Relaxed point defects in MgBe2S3 (Cc)

Each is one defect in a periodic cell, named by the atoms that it adds and removes. Nearby atoms may have rearranged, and its site needn't be the most stable one. Unless it was free, the lattice is the bulk crystal's, which may come from another functional.

Br in place of one S atom (Be16BrMg8S23, charge -1), relaxed in r2SCAN:
48
Lattice="-5.0787 5.4885 5.8917 -5.0787 -5.4885 5.8917 7.4506 5.4885 5.8854" pbc="T T T"
Mg -1.02 -1.046 2.985
S -2.079 1.1 3.488
Br 0.998 2.508 3.51
Be -1.919 4.541 5.803
Be 4.373 4.545 5.847
Mg -5.068 -4.533 5.945
Be -5.034 -0.897 5.861
Mg -1.924 0.959 5.879
S 0.079 4.463 6.334
S -3.011 -1.137 6.425
S 0.351 0.892 6.603
S -3.06 2.939 6.632
S 3.275 2.945 6.643
Be 1.212 2.796 6.788
Be 0.6 1.685 8.545
Be 2.48 2.903 8.544
Be -6.271 -2.66 8.657
Mg 0.259 4.421 8.735
Be -2.764 6.189 8.709
Mg -2.753 -0.91 8.788
Be -5.978 0.923 8.849
Be -2.938 2.799 8.787
Be 3.355 6.405 8.804
S -3.958 1.067 9.369
S -0.859 6.504 9.399
S 2.312 1.093 9.485
S -6.926 -0.91 9.556
S -0.993 2.556 9.615
S -3.776 4.574 9.606
S 2.494 4.676 9.642
S 2.217 8.008 9.618
S -0.614 -0.992 9.687
S -7.029 2.461 9.699
Be -6.938 2.636 11.735
Be -0.813 2.664 11.717
Mg -3.853 1.02 11.755
Be -3.857 4.575 11.774
Mg -0.742 6.429 11.794
Be 2.368 8.153 11.758
S -1.866 4.364 12.356
S 1.303 9.852 12.381
S -7.83 0.83 12.526
S 1.201 2.963 12.462
S -1.587 0.872 12.561
S -4.986 2.959 12.6
S 1.553 6.367 12.576
Mg -1.796 4.525 14.733
Be -4.895 2.79 14.764

Br in place of one S atom (Be16BrMg8S23, atomic moments summing to 0.3 μB), relaxed in r2SCAN:
48
Lattice="-5.0787 5.4885 5.8917 -5.0787 -5.4885 5.8917 7.4506 5.4885 5.8854" pbc="T T T"
Mg -0.99 -0.953 3.084
S -2.127 1.162 3.436
S 0.999 2.509 3.72
Be -1.644 -2.087 5.484
Mg -1.897 0.807 5.792
Be -1.871 4.319 5.785
Be 1.163 2.65 5.878
Be 4.34 4.548 5.881
S -3.133 -1.127 6.511
S 0.074 4.353 6.461
S -3.059 2.828 6.615
S 3.161 2.944 6.638
S 0.355 0.874 6.675
Be -6.091 -2.681 8.761
Be -6.034 0.908 8.797
Be 0.234 0.892 8.8
Be -2.911 2.771 8.779
Be 3.311 2.802 8.784
Be 3.332 6.412 8.775
Mg -2.929 -0.983 8.873
Mg 0.196 4.496 8.854
Be -2.914 6.365 9
S -4.037 1.104 9.405
S 2.237 1.087 9.387
S -0.898 6.594 9.402
S -7.237 2.487 9.533
S -6.89 -0.911 9.598
S -0.636 -0.896 9.631
S -0.922 2.499 9.586
S -3.722 4.554 9.609
S 2.492 4.598 9.591
S 2.177 8.011 9.596
Mg 2.188 0.926 11.748
Be -0.804 2.656 11.736
Be 2.367 4.574 11.725
Mg -3.937 0.975 11.784
Be -3.876 4.562 11.75
Mg -0.771 6.449 11.799
Be 2.351 8.128 11.751
S -1.855 4.364 12.342
S 1.258 9.811 12.415
S -1.639 0.867 12.534
S -5.015 2.98 12.549
S 1.208 2.958 12.505
S 1.511 6.352 12.548
Br -7.934 0.803 12.561
Be -4.896 2.821 14.705
Mg -1.739 4.489 14.722

Br in place of one S atom (Be16BrMg8S23, atomic moments summing to 0.2 μB), relaxed in HSE06:
48
Lattice="-5.0787 5.4885 5.8917 -5.0787 -5.4885 5.8917 7.4506 5.4885 5.8854" pbc="T T T"
Mg -0.977 -0.93 2.949
S -2.089 1.154 3.497
Br 1.163 2.516 3.765
Be -1.911 4.564 5.84
Mg -5.07 -4.512 5.898
Mg -1.943 0.99 5.878
Be 4.351 4.605 5.871
Be 1.254 2.696 6.123
S -3.059 -1.107 6.458
S 0.101 4.374 6.471
S -3.088 2.975 6.621
S 0.348 0.897 6.679
S 3.239 2.971 6.705
Be -6.859 -2.53 8.486
Be -2.714 6.235 8.729
Mg -2.857 -0.823 8.804
Be 0.251 0.909 8.823
Be -6.036 0.953 8.809
Be -2.922 2.819 8.762
Be 3.38 6.447 8.79
Be 3.359 2.818 8.855
Mg 0.25 4.477 8.868
S 2.255 1.111 9.4
S -4.041 1.167 9.41
S -0.811 6.579 9.391
S -0.614 -0.888 9.625
S -6.898 -0.805 9.618
S -0.946 2.51 9.557
S -7.173 2.563 9.613
S -3.746 4.612 9.575
S 2.52 4.619 9.606
S 2.182 8.02 9.6
Be -7.019 2.699 11.749
Be -0.809 2.698 11.718
Be -3.86 4.604 11.724
Be 2.392 4.605 11.726
Be 2.338 8.177 11.731
Mg -3.899 0.995 11.798
Mg -0.744 6.462 11.784
S -1.891 4.401 12.296
S 1.271 9.876 12.35
S 1.188 2.991 12.411
S -7.838 0.884 12.541
S -1.61 0.899 12.539
S -5.025 3 12.535
S 1.535 6.393 12.56
Be -4.855 2.829 14.693
Mg -1.722 4.475 14.683

Br in place of one S atom (Be16BrMg8S23, charge -1), loosely relaxed in HSE06:
48
Lattice="-5.0787 5.4885 5.8917 -5.0787 -5.4885 5.8917 7.4506 5.4885 5.8854" pbc="T T T"
Mg -1.026 -1.051 2.982
S -2.079 1.114 3.485
Br 0.988 2.493 3.485
Be -1.919 4.541 5.803
Be -5.031 -0.883 5.862
Mg -1.928 0.961 5.882
Be 4.366 4.542 5.853
Mg -5.072 -4.534 5.951
S 0.077 4.458 6.326
S -3.013 -1.15 6.428
S 0.356 0.896 6.605
S -3.065 2.946 6.632
S 3.27 2.946 6.651
Be 1.212 2.798 6.789
Be 0.609 1.686 8.543
Be 2.478 2.906 8.545
Be -6.276 -2.65 8.647
Mg 0.254 4.415 8.73
Be -2.761 6.183 8.698
Mg -2.747 -0.909 8.786
Be -2.931 2.805 8.787
Be 3.358 6.4 8.803
Be -5.959 0.92 8.854
Be 0.181 8.277 8.88
S -3.943 1.074 9.374
S -0.863 6.504 9.396
S 2.315 1.102 9.487
S -6.927 -0.903 9.559
S -0.988 2.541 9.616
S -3.783 4.577 9.601
S 2.485 4.679 9.644
S 2.217 7.999 9.613
S -0.618 -0.998 9.698
S -7.021 2.444 9.712
Be -6.922 2.636 11.744
Be -0.815 2.661 11.717
Mg -3.855 1.024 11.759
Be -3.847 4.583 11.77
Mg -0.747 6.428 11.787
Be 2.367 8.149 11.752
S -1.865 4.356 12.365
S 1.296 9.84 12.375
S -7.834 0.833 12.516
S 1.2 2.976 12.453
S -1.593 0.873 12.563
S -4.972 2.976 12.611
S 1.542 6.373 12.581
Mg -1.797 4.519 14.739

Li in place of one Be atom (Be15LiMg8S24, charge +1), loosely relaxed in r2SCAN:
48
Lattice="-5.0787 5.4885 5.8917 -5.0787 -5.4885 5.8917 7.4506 5.4885 5.8854" pbc="T T T"
Mg -1.002 -0.925 2.974
S 0.955 2.48 3.306
S -2.096 1.155 3.502
Li 1.327 2.064 5.448
Be -2.392 4.567 5.652
Mg -5.105 -4.442 5.921
Be -5.055 -0.853 5.902
Mg -1.945 0.948 5.873
Be 4.416 4.771 5.866
S -3.045 -1.117 6.428
S -3.099 2.935 6.632
S 1.157 4.048 6.551
S 0.224 0.645 6.757
S 3.126 3.299 6.808
Be -6.106 -2.698 8.682
Be -2.956 6.33 8.714
Mg -2.93 -0.985 8.808
Be 0.199 0.88 8.814
Be -6.051 0.954 8.821
Be -2.966 2.824 8.813
Be 3.373 6.477 8.82
Mg 0.276 4.503 8.861
Be 3.323 2.901 8.99
S -4.042 1.1 9.375
S 2.228 1.163 9.406
S -0.945 6.571 9.384
S -0.953 2.554 9.531
S -6.87 -0.894 9.61
S -7.198 2.556 9.605
S -3.8 4.576 9.622
S 2.175 8.057 9.594
S -0.664 -0.9 9.667
S 2.515 4.7 9.689
Mg -3.734 0.967 11.732
Be -7.032 2.67 11.737
Be -0.772 2.787 11.679
Be 2.313 8.179 11.731
Be -3.947 4.474 11.8
Mg -0.822 6.481 11.771
S -1.91 4.418 12.337
S 1.288 9.899 12.36
S -7.832 0.814 12.484
S 1.186 3.044 12.46
S -1.505 1.031 12.561
S -5.037 2.808 12.553
S 1.456 6.436 12.573
Be -4.916 2.799 14.708
Mg -1.768 4.557 14.715

Li in place of one Be atom (Be31LiMg16S48, charge -1), relaxed in r2SCAN:
96
Lattice="3.8927 0 -11.7803 -12.5292 0 0.0063 -6.2646 10.9771 0.0032" pbc="T T T"
Mg -11.77 6.431 -11.759
S -6.593 4.365 -11.242
S -0.351 4.355 -11.208
S -9.729 9.843 -11.201
S -3.466 9.861 -11.215
S -6.323 0.842 -11.051
S -9.792 2.96 -11.07
S -0.088 0.878 -11.011
S -3.51 2.953 -11.018
S -9.469 6.366 -11.011
S -3.217 6.37 -11.002
S -12.899 8.424 -11.016
S -6.627 8.447 -11.029
Be -6.485 0.902 -8.918
Be -0.194 0.899 -8.869
Be -9.625 2.806 -8.929
Be -3.377 2.813 -8.857
Be -9.575 6.387 -8.863
Be -3.324 6.387 -8.857
Be -12.76 8.298 -8.86
Be -6.494 8.301 -8.871
Mg -6.493 4.484 -8.835
Mg -0.214 4.497 -8.821
Mg -9.633 10.016 -8.814
Mg -3.346 10.012 -8.822
S -4.474 1.118 -8.269
S 1.801 1.112 -8.293
S -7.662 2.488 -8.291
S -7.565 6.599 -8.284
S -1.311 6.59 -8.289
S -1.359 2.51 -8.083
S -10.451 4.6 -8.076
S -10.741 8.008 -8.08
S -4.478 8.011 -8.084
S -13.585 10.07 -8.053
S -7.329 10.083 -8.064
S -4.191 4.598 -8.043
Li -7.401 2.64 -5.964
Mg -10.547 0.971 -5.894
Mg -4.324 0.982 -5.87
Be -1.173 2.658 -5.924
Be -10.54 4.615 -5.909
Be -4.231 4.565 -5.87
Mg -13.69 6.46 -5.901
Mg -7.448 6.472 -5.885
Be -4.336 8.143 -5.918
Be -10.589 8.162 -5.918
Be -13.716 10.024 -5.881
Be -7.414 10.064 -5.919
S -2.211 4.385 -5.343
S -8.596 4.49 -5.317
S -11.677 9.856 -5.333
S -5.412 9.855 -5.346
S -8.338 0.733 -5.055
S -2.011 0.877 -5.121
S -11.695 2.957 -5.146
S -11.434 6.402 -5.11
S -5.15 6.367 -5.107
S -14.859 8.386 -5.121
S -8.577 8.465 -5.139
S -5.276 2.985 -5.035
Be -8.396 0.854 -2.981
Be -2.118 0.91 -2.978
Be -11.546 2.811 -2.993
Be -5.254 2.824 -2.964
Mg -8.422 4.515 -2.975
Mg -2.146 4.505 -2.957
Be -11.517 6.406 -2.975
Be -5.266 6.386 -2.967
Be -14.703 8.273 -2.97
Be -8.433 8.309 -2.986
Mg -5.271 10.005 -2.963
Mg -11.561 10.012 -2.948
S -6.378 1.112 -2.376
S -0.109 1.108 -2.393
S -9.516 6.619 -2.376
S -3.257 6.575 -2.368
S -9.539 2.507 -2.204
S -3.261 2.524 -2.164
S -12.379 4.602 -2.184
S -6.135 4.601 -2.153
S -12.683 8.016 -2.184
S -6.416 8.021 -2.19
S -9.26 10.093 -2.173
S -15.525 10.042 -2.144
Be -9.41 2.652 -0.055
Mg -12.519 0.972 0.004
Mg -6.278 0.961 0.001
Be -3.148 2.663 -0.041
Be -12.495 4.568 -0.046
Be -6.247 4.571 -0.025
Mg -9.398 6.452 -0.002
Be -12.535 8.151 -0.031
Be -6.278 8.155 -0.032
Be -15.625 10.027 -0.03
Be -9.365 10.067 -0.032

P in place of one S atom (Be16Mg8PS23, charge +1), loosely relaxed in r2SCAN:
48
Lattice="-5.0787 5.4885 5.8917 -5.0787 -5.4885 5.8917 7.4506 5.4885 5.8854" pbc="T T T"
Mg -0.836 -1.008 2.888
S -1.125 1.384 3.62
P 0.874 2.237 3.77
Be -1.908 4.579 5.837
Mg -5.069 -4.494 5.928
Be 1.159 2.613 5.941
Be 4.31 4.53 5.861
Mg -1.866 0.999 5.96
S -3.047 -1.075 6.388
S 0.082 4.352 6.452
S -3.086 2.955 6.597
S 3.165 2.944 6.665
S 0.379 0.821 6.758
Be -6.048 -2.293 8.572
Be 2.893 6.384 8.643
Mg -3.091 -1.037 8.788
Be -6.051 1.008 8.785
Be -2.907 2.742 8.775
Be 3.321 2.81 8.783
Mg 0.142 4.482 8.837
Be -2.872 6.277 8.755
Be 0.221 0.855 8.862
S -4.044 1.094 9.375
S 2.231 1.13 9.439
S -0.897 6.594 9.389
S -0.759 -0.933 9.616
S -6.926 -0.76 9.58
S -0.933 2.474 9.598
S -7.196 2.614 9.576
S -3.674 4.495 9.606
S 2.484 4.636 9.571
S 2.189 8.048 9.574
Be -7.038 2.678 11.727
Be -0.801 2.707 11.723
Be 2.394 4.663 11.701
Be 2.348 8.175 11.741
Mg -3.898 0.948 11.757
Be -3.86 4.537 11.759
Mg -0.785 6.458 11.772
S -1.864 4.371 12.346
S 1.252 9.882 12.306
S 1.231 3.043 12.415
S -7.849 0.869 12.524
S -5.037 2.936 12.526
S 1.513 6.418 12.533
S -1.568 0.893 12.598
Be -4.955 2.823 14.669
Mg -1.764 4.563 14.716

P in place of one S atom (Be16Mg8PS23, charge +3), loosely relaxed in r2SCAN:
48
Lattice="-5.0787 5.4885 5.8917 -5.0787 -5.4885 5.8917 7.4506 5.4885 5.8854" pbc="T T T"
Mg -0.86 -1.138 2.82
S -1.297 1.289 3.439
P 0.738 1.847 3.927
Mg -5.029 -4.497 5.863
Be -5.038 -0.804 5.884
Mg -1.885 0.874 5.879
S 0.659 1.069 5.938
Be -1.935 4.514 5.862
Be 4.395 4.595 5.911
Be 1.341 2.966 6.324
S 0.084 4.482 6.532
S -3.064 -1.147 6.554
S -3.036 2.84 6.558
S 3.303 3.03 6.76
Be -6.538 -2.375 8.447
Be -2.933 2.57 8.698
Be -2.882 6.085 8.743
Be 2.91 6.376 8.655
Be -6.071 0.955 8.809
Be 3.349 2.867 8.874
Mg -3.113 -1.158 8.981
Mg 0.142 4.569 8.952
S 2.156 1.139 9.325
Be 0.165 0.874 9.353
S -4.072 0.991 9.417
S -0.989 6.66 9.437
S -3.677 4.311 9.505
S -6.989 -0.82 9.593
S -0.964 2.5 9.58
S -7.216 2.56 9.645
S 2.513 4.657 9.639
S 2.157 8.011 9.574
S -0.757 -0.922 9.66
Be -3.736 4.41 11.579
Be -0.811 2.707 11.716
Be 2.371 8.127 11.726
Mg -3.872 1.07 11.791
Be -7.037 2.667 11.782
Mg -0.771 6.48 11.811
S 1.332 9.879 12.25
S -1.838 4.371 12.338
S 1.22 3.026 12.357
S -7.853 0.831 12.547
S -5.037 3.052 12.547
S -1.538 0.911 12.614
S 1.512 6.412 12.572
Be -4.942 2.838 14.682
Mg -1.856 4.541 14.722

P in place of one S atom (Be16Mg8PS23, charge +2, atomic moments summing to 0.6 μB), loosely relaxed in r2SCAN:
48
Lattice="-5.0787 5.4885 5.8917 -5.0787 -5.4885 5.8917 7.4506 5.4885 5.8854" pbc="T T T"
Mg -0.842 -1.073 2.886
S -1.119 1.39 3.576
P 0.819 2.207 3.708
Mg -5.09 -4.51 5.928
Be -1.943 4.549 5.855
Be 4.319 4.536 5.861
Mg -1.887 0.967 5.966
Be 1.21 2.608 6.161
S -3.062 -1.1 6.412
S 0.093 4.327 6.399
S -3.09 2.93 6.597
S 0.381 0.8 6.731
S 3.195 2.922 6.672
Be -6.194 -2.274 8.542
Be 2.893 6.376 8.643
Mg -3.07 -0.991 8.804
Be -6.066 0.995 8.796
Be -2.911 2.713 8.769
Be 3.331 2.794 8.819
Mg 0.173 4.452 8.831
Be -2.812 6.161 8.818
Be 0.217 0.852 8.877
S -4.065 1.093 9.391
S 2.216 1.129 9.443
S -0.876 6.558 9.403
S -0.753 -0.945 9.619
S -6.975 -0.753 9.602
S -0.941 2.465 9.58
S -7.211 2.584 9.609
S -3.691 4.455 9.626
S 2.499 4.625 9.573
S 2.18 8.026 9.583
Be -0.811 2.691 11.712
Be 2.387 4.658 11.708
Be 2.339 8.155 11.739
Mg -3.877 0.963 11.763
Be -7.044 2.665 11.759
Be -3.853 4.49 11.767
Mg -0.767 6.412 11.788
S 1.251 9.865 12.309
S 1.214 3.039 12.401
S -1.872 4.344 12.354
S -5.049 2.921 12.545
S 1.517 6.403 12.548
S -7.877 0.868 12.581
S -1.56 0.88 12.601
Be -4.951 2.807 14.678
Mg -1.811 4.553 14.724

P in place of one S atom (Be32Mg16PS47, charge -1), relaxed in r2SCAN:
96
Lattice="3.8927 0 -11.7803 -12.5292 0 0.0063 -6.2646 10.9771 0.0032" pbc="T T T"
Mg -2.388 0.968 -11.771
Mg -8.617 0.999 -11.743
S -6.595 4.373 -11.255
S -0.344 4.368 -11.225
S -9.728 9.844 -11.222
S -3.458 9.873 -11.221
S -6.317 0.856 -11.028
S -0.09 0.882 -11.024
S -9.796 2.972 -11.046
S -3.509 2.966 -11.031
S -9.469 6.367 -11.013
S -3.209 6.379 -11.013
S -12.897 8.436 -11.024
S -6.628 8.453 -11.033
Be -6.465 0.936 -8.859
Be -0.204 0.901 -8.875
Be -9.582 2.815 -8.854
Be -3.368 2.821 -8.866
Be -9.572 6.388 -8.859
Be -3.316 6.4 -8.865
Be -12.756 8.29 -8.859
Be -6.487 8.311 -8.871
Mg -6.503 4.474 -8.838
Mg -0.209 4.503 -8.835
Mg -9.615 9.995 -8.831
Mg -3.324 10.042 -8.826
S -4.416 1.1 -8.296
S 1.775 1.113 -8.306
S -7.562 6.615 -8.291
S -1.308 6.587 -8.286
P -7.632 2.497 -8.084
S -1.354 2.524 -8.089
S -10.466 4.617 -8.059
S -4.18 4.617 -8.07
S -10.739 8.005 -8.082
S -4.467 8.031 -8.092
S -13.565 10.052 -8.057
S -7.325 10.086 -8.066
Be -7.479 2.661 -5.981
Mg -10.535 0.991 -5.928
Mg -4.342 0.99 -5.915
Be -1.196 2.659 -5.933
Be -10.55 4.579 -5.924
Be -4.293 4.568 -5.927
Mg -13.713 6.45 -5.896
Mg -7.457 6.424 -5.912
Be -10.589 8.157 -5.927
Be -4.334 8.164 -5.934
Be -13.684 10.059 -5.922
Be -7.414 10.064 -5.926
S -8.564 4.371 -5.303
S -2.278 4.366 -5.337
S -11.669 9.86 -5.328
S -5.402 9.881 -5.341
S -8.281 0.858 -5.087
S -2.034 0.877 -5.126
S -11.711 2.951 -5.145
S -5.446 2.969 -5.12
S -11.424 6.377 -5.116
S -5.16 6.376 -5.126
S -14.846 8.433 -5.136
S -8.567 8.438 -5.145
Be -8.394 0.892 -2.976
Be -2.128 0.915 -2.984
Be -11.566 2.812 -2.989
Be -5.302 2.822 -2.991
Mg -2.154 4.51 -2.953
Be -11.521 6.403 -2.98
Be -5.264 6.402 -2.984
Be -14.7 8.296 -2.984
Be -8.43 8.309 -2.99
Mg -5.286 10.024 -2.955
Mg -8.435 4.518 -2.935
Mg -11.554 10.016 -2.944
S -6.387 1.118 -2.376
S -0.127 1.12 -2.377
S -9.517 6.617 -2.381
S -3.254 6.594 -2.389
S -9.554 2.513 -2.199
S -3.293 2.529 -2.202
S -12.389 4.606 -2.187
S -6.134 4.61 -2.173
S -12.683 8.017 -2.195
S -6.414 8.028 -2.199
S -15.524 10.072 -2.17
S -9.257 10.093 -2.179
Be -3.145 2.67 -0.05
Be -9.417 2.657 -0.041
Be -12.5 4.564 -0.038
Be -6.24 4.579 -0.032
Mg -15.658 6.447 0.007
Mg -9.399 6.454 0.005
Be -12.535 8.15 -0.036
Be -6.274 8.166 -0.036
Be -15.628 10.053 -0.034
Be -9.359 10.07 -0.033

P in place of one S atom (Be32Mg16PS47, atomic moments summing to 0.5 μB), relaxed in r2SCAN:
96
Lattice="3.8927 0 -11.7803 -12.5292 0 0.0063 -6.2646 10.9771 0.0032" pbc="T T T"
Mg -8.63 0.97 -11.764
Mg -5.527 6.427 -11.767
S -6.627 4.324 -11.181
S -0.349 4.361 -11.231
S -9.728 9.839 -11.232
S -3.466 9.853 -11.225
S -9.804 2.957 -11.064
S -6.322 0.838 -11.046
S -0.086 0.873 -11.017
S -3.51 2.952 -11.032
S -9.471 6.362 -11.011
S -3.226 6.36 -11.012
S -12.902 8.425 -11.037
S -6.634 8.435 -11.028
Be -6.422 0.858 -8.908
Be -0.192 0.908 -8.877
Be -3.362 2.799 -8.878
Be -9.644 2.855 -8.926
Be -9.599 6.399 -8.869
Be -3.327 6.388 -8.871
Be -12.759 8.284 -8.88
Be -6.486 8.306 -8.872
Mg -0.226 4.51 -8.845
Mg -6.489 4.559 -8.8
Mg -9.593 9.984 -8.844
Mg -3.349 10.002 -8.839
S -4.416 1.083 -8.297
S 1.822 1.117 -8.292
S -7.595 6.618 -8.263
S -1.322 6.59 -8.285
P -7.677 2.387 -8.085
S -1.348 2.521 -8.087
S -10.47 4.616 -8.072
S -4.194 4.585 -8.057
S -10.75 8.012 -8.086
S -4.48 8.007 -8.088
S -13.578 10.061 -8.068
S -7.305 10.086 -8.062
Mg -10.574 0.974 -5.899
Mg -4.323 0.964 -5.908
Be -7.419 2.711 -5.92
Be -1.195 2.661 -5.932
Be -10.549 4.573 -5.928
Be -4.281 4.571 -5.912
Mg -13.708 6.453 -5.891
Mg -7.454 6.464 -5.871
Be -10.595 8.154 -5.927
Be -4.329 8.154 -5.931
Be -13.681 10.057 -5.925
Be -7.416 10.064 -5.919
S -8.547 4.385 -5.319
S -2.273 4.367 -5.337
S -11.678 9.854 -5.331
S -5.407 9.86 -5.335
S -8.275 0.888 -5.137
S -2.026 0.879 -5.124
S -11.71 2.956 -5.141
S -5.428 2.959 -5.121
S -11.416 6.368 -5.12
S -5.153 6.369 -5.122
S -14.843 8.442 -5.145
S -8.584 8.451 -5.133
Be -8.393 0.907 -2.983
Be -2.129 0.905 -2.982
Be -11.568 2.811 -2.985
Be -5.3 2.816 -2.978
Be -11.524 6.394 -2.98
Be -5.261 6.393 -2.979
Be -14.697 8.295 -2.991
Be -8.439 8.302 -2.975
Mg -8.427 4.517 -2.939
Mg -2.154 4.508 -2.949
Mg -11.557 10.003 -2.944
Mg -5.294 10.004 -2.946
S -6.39 1.113 -2.39
S -0.124 1.113 -2.386
S -9.525 6.6 -2.373
S -3.251 6.595 -2.395
S -9.557 2.523 -2.195
S -3.294 2.522 -2.204
S -12.385 4.599 -2.174
S -6.131 4.6 -2.175
S -12.685 8.007 -2.2
S -6.423 8.01 -2.198
S -15.52 10.079 -2.191
S -9.263 10.088 -2.172
Be -3.165 2.66 -0.058
Be -15.624 10.035 -0.053
Mg -6.276 0.959 -0.002
Be -9.409 2.639 -0.036
Be -12.515 4.562 -0.035
Be -6.246 4.569 -0.036
Mg -15.661 6.439 -0.002
Be -12.537 8.144 -0.044
Be -6.284 8.145 -0.041
Be -9.366 10.055 -0.031

As in place of one S atom (AsBe16Mg8S23, charge +1), loosely relaxed in r2SCAN:
48
Lattice="-5.0787 5.4885 5.8917 -5.0787 -5.4885 5.8917 7.4506 5.4885 5.8854" pbc="T T T"
Mg -0.853 -1.016 2.901
S -1.209 1.359 3.597
As 0.933 2.245 3.779
Be -1.914 4.549 5.84
Mg -5.074 -4.512 5.948
Mg -1.869 0.986 5.937
Be 4.307 4.514 5.878
Be 1.16 2.6 6.021
S -3.048 -1.088 6.378
S 0.07 4.334 6.48
S -3.092 2.93 6.607
S 3.17 2.926 6.694
S 0.363 0.798 6.781
Be -6.119 -2.315 8.556
Be -2.84 6.201 8.733
Be 2.905 6.374 8.655
Mg -3.069 -0.991 8.762
Be -6.062 0.988 8.793
Be -2.919 2.721 8.784
Be 3.325 2.794 8.806
Be 0.211 0.834 8.882
Mg 0.148 4.458 8.862
S -4.061 1.089 9.395
S -0.888 6.569 9.403
S 2.221 1.121 9.457
S -0.758 -0.955 9.634
S -6.943 -0.777 9.586
S -0.947 2.455 9.605
S -7.197 2.593 9.589
S -3.685 4.468 9.613
S 2.488 4.623 9.58
S 2.187 8.032 9.585
Be -7.036 2.658 11.736
Be -0.812 2.689 11.724
Be 2.391 4.651 11.705
Mg -3.906 0.924 11.776
Be -3.867 4.519 11.77
Mg -0.791 6.439 11.785
Be 2.345 8.157 11.751
S 1.249 9.862 12.316
S 1.217 3.029 12.405
S -1.873 4.355 12.356
S -7.845 0.839 12.518
S -5.041 2.917 12.54
S 1.508 6.399 12.542
S -1.574 0.877 12.604
Be -4.956 2.802 14.679
Mg -1.783 4.556 14.729

As in place of one S atom (AsBe16Mg8S23, charge +3), loosely relaxed in r2SCAN:
48
Lattice="-5.0787 5.4885 5.8917 -5.0787 -5.4885 5.8917 7.4506 5.4885 5.8854" pbc="T T T"
Mg -0.862 -1.106 2.814
S -1.414 1.274 3.429
As 0.774 1.923 3.847
Be -1.919 4.514 5.839
Mg -5.016 -4.489 5.851
Be -5.029 -0.8 5.875
Mg -1.886 0.889 5.861
Be 4.409 4.612 5.901
S 0.637 1.069 5.972
Be 1.344 2.962 6.351
S -3.052 -1.14 6.531
S 0.093 4.49 6.53
S -3.029 2.855 6.555
S 3.314 3.043 6.751
Be -6.537 -2.375 8.454
Be 2.955 6.394 8.65
Be -2.92 2.591 8.692
Be -2.835 6.032 8.68
Be -6.066 0.969 8.797
Mg -3.053 -1.055 8.938
Be 3.367 2.885 8.867
Mg 0.16 4.592 8.948
Be 0.19 0.905 9.332
S 2.179 1.162 9.32
S -4.071 1.031 9.417
S -0.992 6.683 9.429
S -3.673 4.321 9.498
S -0.72 -0.896 9.648
S -6.986 -0.804 9.581
S -0.947 2.524 9.57
S -7.2 2.576 9.633
S 2.526 4.674 9.63
S 2.168 8.02 9.562
Be -3.729 4.442 11.578
Be -0.796 2.717 11.709
Be 2.384 8.14 11.718
Mg -3.866 1.076 11.79
Be -7.015 2.679 11.766
Mg -0.758 6.492 11.809
S 1.346 9.89 12.241
S -1.826 4.385 12.328
S 1.237 3.028 12.363
S -7.83 0.832 12.511
S -5.022 3.062 12.537
S -1.536 0.923 12.592
S 1.527 6.421 12.561
Be -4.928 2.854 14.665
Mg -1.85 4.555 14.713

As in place of one S atom (AsBe16Mg8S23, charge +2, atomic moments summing to 0.6 μB), loosely relaxed in r2SCAN:
48
Lattice="-5.0787 5.4885 5.8917 -5.0787 -5.4885 5.8917 7.4506 5.4885 5.8854" pbc="T T T"
Mg -0.957 -1.019 2.882
S -2.115 1.049 3.458
As 0.954 2.164 3.807
Mg -1.984 0.861 5.846
S 0.552 1.148 5.813
Be -1.897 4.499 5.812
Mg -5.016 -4.512 5.851
Be -5.06 -0.889 5.916
Be 4.412 4.634 5.917
Be 1.383 3.022 6.123
S 0.097 4.505 6.516
S -3.083 -1.186 6.61
S -3.032 2.87 6.578
S 3.314 3.041 6.744
Be -6.404 -2.678 8.644
Be -2.813 6.095 8.621
Be -2.929 2.661 8.697
Be -6.054 0.924 8.797
Be 3.303 6.394 8.77
Be 3.353 2.878 8.878
Mg 0.207 4.581 8.916
Mg -2.967 -0.953 9.017
Be 0.221 0.934 9.333
S 2.213 1.126 9.314
S -4.07 1.094 9.433
S -0.952 6.69 9.39
S -3.704 4.414 9.454
S -6.909 -0.915 9.574
S -7.199 2.541 9.625
S -0.937 2.547 9.573
S 2.18 8.002 9.561
S -0.647 -0.877 9.657
S 2.5 4.63 9.665
Be -3.746 4.536 11.528
Be -0.809 2.688 11.739
Be 2.38 8.141 11.716
Mg -3.911 1.115 11.816
Be -7.021 2.688 11.759
Mg -0.745 6.507 11.784
S -1.84 4.413 12.301
S 1.345 9.883 12.293
S -7.806 0.825 12.463
S -1.618 0.911 12.54
S 1.214 2.938 12.471
S -5.027 3.135 12.518
S 1.53 6.389 12.562
Be -4.872 2.872 14.655
Mg -1.784 4.503 14.699
